Relaxed structures from a DFT study of CH2F2 adsorbed on bare Cu(111)

They can include metastable forms and reference structures, such as a clean host or a free molecule. Learned potentials proposed many of the starting structures, and made any amorphous part.

A slab (1 C, 64 Cu, 2 F and 2 H atoms), relaxed in r2SCAN+rVV10 with the first 32 atoms held:
69
Lattice="10.07 0 0 -5.035 8.7209 0 0 0 23" pbc="T T F"
Cu 0 1.454 5
Cu 2.518 1.454 5
Cu 5.035 1.454 5
Cu 7.553 1.454 5
Cu -1.259 3.634 5
Cu 1.259 3.634 5
Cu 3.776 3.634 5
Cu 6.294 3.634 5
Cu -2.518 5.814 5
Cu 0 5.814 5
Cu 2.518 5.814 5
Cu 5.035 5.814 5
Cu -3.776 7.994 5
Cu -1.259 7.994 5
Cu 1.259 7.994 5
Cu 3.776 7.994 5
Cu 1.259 0.727 7.056
Cu 3.776 0.727 7.056
Cu 6.294 0.727 7.056
Cu 8.811 0.727 7.056
Cu 0 2.907 7.056
Cu 2.518 2.907 7.056
Cu 5.035 2.907 7.056
Cu 7.553 2.907 7.056
Cu -1.259 5.087 7.056
Cu 1.259 5.087 7.056
Cu 3.776 5.087 7.056
Cu 6.294 5.087 7.056
Cu -2.518 7.267 7.056
Cu 0 7.267 7.056
Cu 2.518 7.267 7.056
Cu 5.035 7.267 7.056
Cu 2.482 0.021 9.102
Cu 4.998 0.021 9.1
Cu 7.517 0.022 9.096
Cu 10.032 0.022 9.096
Cu 1.222 2.201 9.097
Cu 3.74 2.202 9.098
Cu 6.258 2.201 9.097
Cu 8.775 2.2 9.096
Cu -0.036 4.379 9.092
Cu 2.481 4.382 9.098
Cu 4.998 4.381 9.098
Cu 7.516 4.382 9.1
Cu -1.298 6.563 9.102
Cu 1.225 6.563 9.092
Cu 3.739 6.562 9.097
Cu 6.258 6.561 9.102
Cu -0.047 1.481 11.128
Cu 2.47 1.484 11.127
Cu 4.99 1.482 11.127
Cu 7.507 1.48 11.127
Cu -1.301 3.658 11.125
Cu 1.212 3.661 11.13
Cu 3.728 3.661 11.13
Cu 6.246 3.658 11.127
Cu -2.565 5.838 11.136
Cu -0.038 5.836 11.111
Cu 2.471 5.841 11.13
Cu 4.984 5.84 11.127
Cu -3.827 8.024 11.124
Cu -1.303 8.024 11.136
Cu 1.216 8.019 11.125
Cu 3.729 8.021 11.128
H -0.394 6.038 13.788
F -2.382 5.921 14.002
F -1.273 7.826 14.004
C -1.204 6.51 14.354
H -1.09 6.442 15.437

A slab (1 C, 64 Cu, 2 F and 2 H atoms), relaxed in r2SCAN+rVV10 with the first 32 atoms held:
69
Lattice="10.07 0 0 -5.035 8.7209 0 0 0 23" pbc="T T F"
Cu 0 1.454 5
Cu 2.518 1.454 5
Cu 5.035 1.454 5
Cu 7.553 1.454 5
Cu -1.259 3.634 5
Cu 1.259 3.634 5
Cu 3.776 3.634 5
Cu 6.294 3.634 5
Cu -2.518 5.814 5
Cu 0 5.814 5
Cu 2.518 5.814 5
Cu 5.035 5.814 5
Cu -3.776 7.994 5
Cu -1.259 7.994 5
Cu 1.259 7.994 5
Cu 3.776 7.994 5
Cu 1.259 0.727 7.056
Cu 3.776 0.727 7.056
Cu 6.294 0.727 7.056
Cu 8.811 0.727 7.056
Cu 0 2.907 7.056
Cu 2.518 2.907 7.056
Cu 5.035 2.907 7.056
Cu 7.553 2.907 7.056
Cu -1.259 5.087 7.056
Cu 1.259 5.087 7.056
Cu 3.776 5.087 7.056
Cu 6.294 5.087 7.056
Cu -2.518 7.267 7.056
Cu 0 7.267 7.056
Cu 2.518 7.267 7.056
Cu 5.035 7.267 7.056
Cu 2.481 0.021 9.1
Cu 4.997 0.021 9.101
Cu 7.517 0.022 9.096
Cu 10.033 0.022 9.096
Cu 1.222 2.201 9.096
Cu 3.739 2.202 9.098
Cu 6.258 2.202 9.097
Cu 8.775 2.201 9.097
Cu -0.037 4.383 9.1
Cu 2.481 4.381 9.098
Cu 4.998 4.382 9.098
Cu 7.516 4.379 9.093
Cu -1.293 6.563 9.102
Cu 1.221 6.561 9.101
Cu 3.74 6.562 9.097
Cu 6.255 6.563 9.092
Cu -0.046 1.48 11.127
Cu 2.47 1.483 11.126
Cu 4.99 1.484 11.126
Cu 7.507 1.481 11.129
Cu -1.307 3.659 11.125
Cu 1.214 3.658 11.127
Cu 3.731 3.661 11.129
Cu 6.248 3.661 11.13
Cu -2.571 5.837 11.111
Cu -0.044 5.838 11.136
Cu 2.476 5.84 11.126
Cu 4.989 5.841 11.13
Cu -3.826 8.02 11.124
Cu -1.307 8.025 11.136
Cu 1.217 8.023 11.123
Cu 3.731 8.021 11.129
H -2.216 6.073 13.79
F -0.229 5.935 14.006
F -1.316 7.852 13.992
C -1.4 6.54 14.353
H -1.516 6.483 15.436

A slab (1 C, 64 Cu, 2 F and 2 H atoms), relaxed in r2SCAN+rVV10 with the first 32 atoms held:
69
Lattice="10.07 0 0 -5.035 8.7209 0 0 0 23" pbc="T T F"
Cu 0 1.454 5
Cu 2.518 1.454 5
Cu 5.035 1.454 5
Cu 7.553 1.454 5
Cu -1.259 3.634 5
Cu 1.259 3.634 5
Cu 3.776 3.634 5
Cu 6.294 3.634 5
Cu -2.518 5.814 5
Cu 0 5.814 5
Cu 2.518 5.814 5
Cu 5.035 5.814 5
Cu -3.776 7.994 5
Cu -1.259 7.994 5
Cu 1.259 7.994 5
Cu 3.776 7.994 5
Cu 1.259 0.727 7.056
Cu 3.776 0.727 7.056
Cu 6.294 0.727 7.056
Cu 8.811 0.727 7.056
Cu 0 2.907 7.056
Cu 2.518 2.907 7.056
Cu 5.035 2.907 7.056
Cu 7.553 2.907 7.056
Cu -1.259 5.087 7.056
Cu 1.259 5.087 7.056
Cu 3.776 5.087 7.056
Cu 6.294 5.087 7.056
Cu -2.518 7.267 7.056
Cu 0 7.267 7.056
Cu 2.518 7.267 7.056
Cu 5.035 7.267 7.056
Cu 2.479 0.022 9.093
Cu 4.998 0.022 9.093
Cu 7.518 0.022 9.094
Cu 10.033 0.021 9.098
Cu 1.222 2.201 9.096
Cu 3.739 2.201 9.098
Cu 6.257 2.201 9.098
Cu 8.775 2.2 9.097
Cu -0.037 4.384 9.105
Cu 2.481 4.381 9.097
Cu 4.998 4.382 9.098
Cu 7.515 4.381 9.098
Cu -1.293 6.56 9.102
Cu 1.219 6.56 9.103
Cu 3.74 6.562 9.096
Cu 6.256 6.562 9.096
Cu -0.046 1.479 11.128
Cu 2.472 1.479 11.129
Cu 4.988 1.48 11.129
Cu 7.506 1.479 11.13
Cu -1.308 3.656 11.124
Cu 1.216 3.655 11.124
Cu 3.731 3.659 11.128
Cu 6.246 3.66 11.129
Cu -2.57 5.841 11.123
Cu 2.477 5.841 11.124
Cu 4.989 5.841 11.129
Cu -3.822 8.021 11.128
Cu -1.308 8.028 11.116
Cu 1.215 8.027 11.116
Cu 3.73 8.021 11.128
Cu -0.046 5.842 11.15
F -0.053 5.822 13.794
H -1.03 7.552 14.078
H 0.798 7.615 14.089
C -0.1 7.064 14.384
F -0.101 6.881 15.723

A slab (1 C, 64 Cu, 2 F and 2 H atoms), relaxed in rev-vdW-DF2 with the first 32 atoms held:
69
Lattice="10.204 0 0 -5.102 8.8369 0 0 0 23.3059" pbc="T T F"
Cu 0 1.473 5.066
Cu 2.551 1.473 5.066
Cu 5.102 1.473 5.066
Cu 7.653 1.473 5.066
Cu -1.276 3.682 5.066
Cu 1.276 3.682 5.066
Cu 3.826 3.682 5.066
Cu 6.378 3.682 5.066
Cu -2.551 5.891 5.066
Cu 0 5.891 5.066
Cu 2.551 5.891 5.066
Cu 5.102 5.891 5.066
Cu -3.826 8.1 5.066
Cu -1.276 8.1 5.066
Cu 1.276 8.1 5.066
Cu 3.826 8.1 5.066
Cu 1.276 0.737 7.15
Cu 3.826 0.737 7.15
Cu 6.378 0.737 7.15
Cu 8.928 0.737 7.15
Cu 0 2.946 7.15
Cu 2.551 2.946 7.15
Cu 5.102 2.946 7.15
Cu 7.653 2.946 7.15
Cu -1.276 5.155 7.15
Cu 1.276 5.155 7.15
Cu 3.826 5.155 7.15
Cu 6.378 5.155 7.15
Cu -2.551 7.364 7.15
Cu 0 7.364 7.15
Cu 2.552 7.364 7.15
Cu 5.102 7.364 7.15
Cu 2.518 0.019 9.219
Cu 5.069 0.019 9.217
Cu 7.62 0.019 9.215
Cu 10.17 0.019 9.216
Cu 1.242 2.228 9.216
Cu 3.794 2.228 9.217
Cu 6.345 2.228 9.216
Cu 8.896 2.228 9.216
Cu -0.033 4.435 9.212
Cu 2.518 4.438 9.216
Cu 5.069 4.437 9.217
Cu 7.62 4.437 9.218
Cu -1.31 6.648 9.217
Cu 1.245 6.647 9.212
Cu 3.793 6.647 9.216
Cu 6.344 6.646 9.219
Cu -0.04 1.496 11.277
Cu 2.51 1.498 11.276
Cu 5.063 1.497 11.276
Cu 7.614 1.495 11.277
Cu -1.313 3.704 11.275
Cu 1.235 3.706 11.278
Cu 3.785 3.706 11.278
Cu 6.337 3.704 11.276
Cu -2.591 5.913 11.278
Cu -0.035 5.911 11.262
Cu 2.51 5.914 11.278
Cu 5.06 5.914 11.276
Cu -3.868 8.125 11.275
Cu -1.314 8.125 11.278
Cu 1.238 8.122 11.275
Cu 3.786 8.124 11.277
H -0.35 6.088 14.042
F -2.318 5.943 14.455
F -1.204 7.867 14.457
C -1.103 6.524 14.721
H -0.875 6.391 15.789

A slab (1 C, 64 Cu, 2 F and 2 H atoms), relaxed in vdW-DF2 with the first 32 atoms held:
69
Lattice="10.6168 0 0 -5.3084 9.1944 0 0 0 24.2489" pbc="T T F"
Cu 0 1.533 5.271
Cu 2.655 1.533 5.271
Cu 5.308 1.533 5.271
Cu 7.963 1.533 5.271
Cu -1.327 3.831 5.271
Cu 1.327 3.831 5.271
Cu 3.981 3.831 5.271
Cu 6.636 3.831 5.271
Cu -2.655 6.13 5.271
Cu 0 6.13 5.271
Cu 2.655 6.13 5.271
Cu 5.308 6.13 5.271
Cu -3.981 8.428 5.271
Cu -1.327 8.428 5.271
Cu 1.327 8.428 5.271
Cu 3.981 8.428 5.271
Cu 1.327 0.766 7.439
Cu 3.981 0.766 7.439
Cu 6.636 0.766 7.439
Cu 9.289 0.766 7.439
Cu 0 3.065 7.439
Cu 2.655 3.065 7.439
Cu 5.308 3.065 7.439
Cu 7.963 3.065 7.439
Cu -1.327 5.363 7.439
Cu 1.327 5.363 7.439
Cu 3.981 5.363 7.439
Cu 6.636 5.363 7.439
Cu -2.655 7.662 7.439
Cu 0 7.662 7.439
Cu 2.655 7.662 7.439
Cu 5.308 7.662 7.439
Cu 2.631 0.013 9.59
Cu 5.286 0.013 9.588
Cu 7.94 0.013 9.587
Cu 10.593 0.014 9.587
Cu 1.304 2.312 9.588
Cu 3.959 2.312 9.589
Cu 6.613 2.311 9.588
Cu 9.267 2.311 9.588
Cu -0.022 4.608 9.583
Cu 2.631 4.61 9.588
Cu 5.285 4.61 9.589
Cu 7.94 4.609 9.589
Cu -1.351 6.91 9.588
Cu 1.306 6.91 9.583
Cu 3.958 6.909 9.588
Cu 6.612 6.909 9.59
Cu -0.023 1.546 11.743
Cu 2.63 1.548 11.741
Cu 5.287 1.546 11.741
Cu 7.941 1.545 11.743
Cu -1.347 3.844 11.741
Cu 1.303 3.845 11.744
Cu 3.957 3.845 11.743
Cu 6.613 3.843 11.741
Cu -2.678 6.14 11.739
Cu -0.018 6.14 11.729
Cu 2.63 6.143 11.744
Cu 5.283 6.143 11.741
Cu -4.007 8.443 11.738
Cu -1.348 8.443 11.739
Cu 1.306 8.44 11.741
Cu 3.958 8.441 11.743
H -0.52 6.434 14.736
F -2.521 6.287 14.988
F -1.393 8.241 14.986
C -1.312 6.891 15.328
H -1.181 6.817 16.405

The free adsorbate (1 C, 2 F and 2 H atoms), relaxed in rev-vdW-DF2:
5
pbc="F F F"
C 0.069 0.038 -0.016
H 0.976 -0.482 -0.358
H 0.196 1.126 0.092
F -0.303 -0.482 1.196
F -0.938 -0.2 -0.915

The free adsorbate (1 C, 2 F and 2 H atoms), relaxed in vdW-DF2:
5
pbc="F F F"
C 0.078 0.043 -0.017
H 0.971 -0.478 -0.356
H 0.195 1.119 0.091
F -0.3 -0.485 1.213
F -0.944 -0.199 -0.93
